Relaxed structures: Pm-3m LaZn(100) on Pnna GeAsSe(001)

4 cells of LaZn(100) on 1 of GeAsSe(001), with [011] along [100]; the film is strained by −3.6% and −3.6% in the plane and +5.0% along its normal. The learned potential PET-MAD placed the film on the substrate, for up to three pairs of terminations. DFT then relaxed up to 6 Å on each side of the interface, with the rest of the substrate held and the rest of the film rigid, and the same atoms of each slab alone.

The interface (16 As, 16 Ge, 16 La, 16 Se and 16 Zn atoms), relaxed in r2SCAN+rVV10:
80
Lattice="5.0911 0 0 0 10.1889 0 0 0 50.4" pbc="T T F"
Se 4.739 1.583 6.831
Se 2.9 8.609 6.828
As 2.148 4.232 7.106
As 0.402 5.965 7.105
Ge 3.823 0 8.313
Ge 1.03 2.556 8.505
Ge 1.521 7.64 8.506
Ge 3.821 5.096 8.709
As 2.145 0.879 9.905
As 0.406 9.315 9.91
Se 4.718 3.491 10.184
Se 2.925 6.698 10.184
Se 2.181 3.502 12.807
Se 0.365 6.687 12.807
As 4.691 0.873 13.042
As 2.945 9.316 13.042
Ge 1.273 5.094 14.293
Ge 3.595 2.547 14.469
Ge 4.041 7.642 14.469
Ge 1.273 0 14.644
As 4.691 4.222 15.895
As 2.945 5.967 15.895
Se 2.181 1.592 16.13
Se 0.365 8.597 16.13
Se 4.726 1.592 18.729
Se 2.91 8.597 18.729
As 2.146 4.222 18.964
As 0.4 5.967 18.964
Ge 3.818 0 20.215
Ge 1.05 2.547 20.39
Ge 1.496 7.642 20.39
Ge 3.818 5.094 20.566
As 2.146 0.873 21.817
As 0.4 9.316 21.817
Se 4.726 3.502 22.052
Se 2.91 6.687 22.052
As 4.715 0.867 24.611
Se 2.449 3.985 24.601
Se 0.172 6.676 24.941
As 2.936 9.366 24.854
Ge 3.282 2.261 26.003
Ge 1.071 4.915 26.277
Ge 1.421 0.509 26.402
Ge 3.804 7.734 26.477
As 4.96 3.243 27.74
As 2.451 6.156 27.898
Se 4.87 8.527 28.699
Se 2.463 0.759 29.065
La 2.475 3.61 29.582
La 4.949 5.703 29.631
La 5.013 1.023 30.234
La 2.322 8.252 30.176
Zn 4.702 3.526 32.003
Zn 2.611 5.757 31.994
Zn 2.507 0.699 32.154
Zn 4.844 8.616 32.186
La 2.277 3.308 33.84
La 5.042 5.992 33.848
La 4.957 0.914 34.126
La 2.37 8.434 34.096
Zn 2.39 0.845 35.938
Zn 4.936 3.392 35.938
Zn 2.39 5.939 35.938
Zn 4.936 8.486 35.938
La 4.936 0.845 37.9
La 2.39 3.392 37.9
La 4.936 5.939 37.9
La 2.39 8.486 37.9
Zn 2.397 0.846 39.855
Zn 4.943 3.393 39.855
Zn 2.397 5.94 39.855
Zn 4.943 8.487 39.855
La 4.939 0.836 41.795
La 2.394 3.383 41.795
La 4.939 5.93 41.795
La 2.394 8.477 41.795
Zn 2.398 0.837 43.588
Zn 4.944 3.384 43.588
Zn 2.398 5.931 43.588
Zn 4.944 8.478 43.588

The strained slab of Pm-3m LaZn(100) alone (16 La and 16 Zn atoms), relaxed in r2SCAN+rVV10:
32
Lattice="5.0911 0 0 0 10.1889 0 0 0 26.88" pbc="T T F"
La 4.908 0.856 6.822
La 2.362 3.403 6.822
La 4.908 5.95 6.822
La 2.362 8.498 6.822
Zn 2.362 0.856 8.581
Zn 4.908 3.403 8.581
Zn 2.362 5.95 8.581
Zn 4.908 8.498 8.581
La 4.908 0.857 10.571
La 2.362 3.404 10.571
La 4.908 5.951 10.571
La 2.362 8.498 10.571
Zn 2.362 0.858 12.467
Zn 4.908 3.405 12.467
Zn 2.362 5.952 12.467
Zn 4.908 8.499 12.467
La 4.908 0.858 14.429
La 2.362 3.405 14.429
La 4.908 5.952 14.429
La 2.362 8.499 14.429
Zn 2.369 0.858 16.384
Zn 4.915 3.406 16.384
Zn 2.369 5.953 16.384
Zn 4.915 8.5 16.384
La 4.912 0.848 18.324
La 2.366 3.396 18.324
La 4.912 5.943 18.324
La 2.366 8.49 18.324
Zn 2.37 0.85 20.117
Zn 4.916 3.397 20.117
Zn 2.37 5.944 20.117
Zn 4.916 8.491 20.117

The interface (16 As, 16 Ge, 16 La, 16 Se and 16 Zn atoms), relaxed in r2SCAN+rVV10:
80
Lattice="5.0911 0 0 0 10.1889 0 0 0 50.4" pbc="T T F"
Se 4.739 1.583 7.233
Se 2.9 8.609 7.23
As 2.148 4.232 7.508
As 0.402 5.965 7.507
Ge 3.823 0 8.715
Ge 1.03 2.556 8.907
Ge 1.521 7.64 8.908
Ge 3.821 5.096 9.111
As 2.145 0.879 10.307
As 0.406 9.315 10.312
Se 4.718 3.491 10.586
Se 2.925 6.698 10.586
Se 2.181 3.502 13.209
Se 0.365 6.687 13.209
As 4.691 0.873 13.444
As 2.945 9.316 13.444
Ge 1.273 5.094 14.695
Ge 3.595 2.547 14.871
Ge 4.041 7.642 14.871
Ge 1.273 0 15.046
As 4.691 4.222 16.297
As 2.945 5.967 16.297
Se 2.181 1.592 16.532
Se 0.365 8.597 16.532
Se 4.726 1.592 19.131
Se 2.91 8.597 19.131
As 2.146 4.222 19.366
As 0.4 5.967 19.366
Ge 3.818 0 20.617
Ge 1.05 2.547 20.792
Ge 1.496 7.642 20.792
Ge 3.818 5.094 20.968
As 2.146 0.873 22.219
As 0.4 9.316 22.219
Se 4.726 3.502 22.454
Se 2.91 6.687 22.454
As 4.499 0.724 24.964
As 2.754 9.21 25.173
Se 2.111 3.437 25.269
Se 0.193 6.416 25.254
Ge 1.231 0.363 26.626
Ge 3.974 2.589 26.565
Ge 3.937 7.704 26.715
Ge 1.399 5.073 26.844
Se 0.455 8.77 28.323
As 2.976 6.19 28.431
Se 3.15 1.109 28.642
As 0.519 3.681 28.676
Zn 0.482 1.213 29.501
Zn 3.009 3.681 29.516
Zn 0.339 6.165 29.528
Zn 2.876 8.724 29.496
La 2.853 6.247 31.5
La 0.297 8.799 31.457
La 2.924 1.145 31.59
La 0.384 3.715 31.645
Zn 0.351 1.109 33.571
Zn 2.889 3.709 33.584
Zn 0.337 6.274 33.56
Zn 2.865 8.774 33.551
La 2.882 1.145 35.476
La 0.337 3.692 35.476
La 2.882 6.239 35.476
La 0.337 8.787 35.476
Zn 0.337 1.145 37.438
Zn 2.882 3.692 37.438
Zn 0.337 6.239 37.438
Zn 2.882 8.787 37.438
La 2.88 1.141 39.329
La 0.335 3.688 39.329
La 2.88 6.235 39.329
La 0.335 8.782 39.329
Zn 0.338 1.139 41.351
Zn 2.884 3.686 41.351
Zn 0.338 6.233 41.351
Zn 2.884 8.781 41.351
La 2.882 1.133 43.144
La 0.336 3.68 43.144
La 2.882 6.227 43.144
La 0.336 8.774 43.144

The strained slab of Pm-3m LaZn(100) alone (16 La and 16 Zn atoms), relaxed in r2SCAN+rVV10:
32
Lattice="5.0911 0 0 0 10.1889 0 0 0 26.88" pbc="T T F"
Zn 0.298 1.394 6.668
Zn 2.809 3.394 6.666
Zn 0.296 6.495 6.667
Zn 2.81 8.495 6.67
La 2.832 1.019 8.559
La 0.273 3.777 8.557
La 2.832 6.112 8.554
La 0.275 8.871 8.56
Zn 0.283 1.263 10.48
Zn 2.82 3.534 10.479
Zn 0.282 6.355 10.479
Zn 2.82 8.626 10.479
La 2.822 1.123 12.446
La 0.277 3.671 12.446
La 2.822 6.218 12.446
La 0.277 8.765 12.446
Zn 0.277 1.123 14.408
Zn 2.822 3.671 14.408
Zn 0.277 6.218 14.408
Zn 2.822 8.765 14.408
La 2.821 1.119 16.299
La 0.275 3.666 16.299
La 2.821 6.213 16.299
La 0.275 8.761 16.299
Zn 0.279 1.117 18.321
Zn 2.824 3.665 18.321
Zn 0.279 6.212 18.321
Zn 2.824 8.759 18.321
La 2.822 1.111 20.114
La 0.277 3.659 20.114
La 2.822 6.206 20.114
La 0.277 8.753 20.114
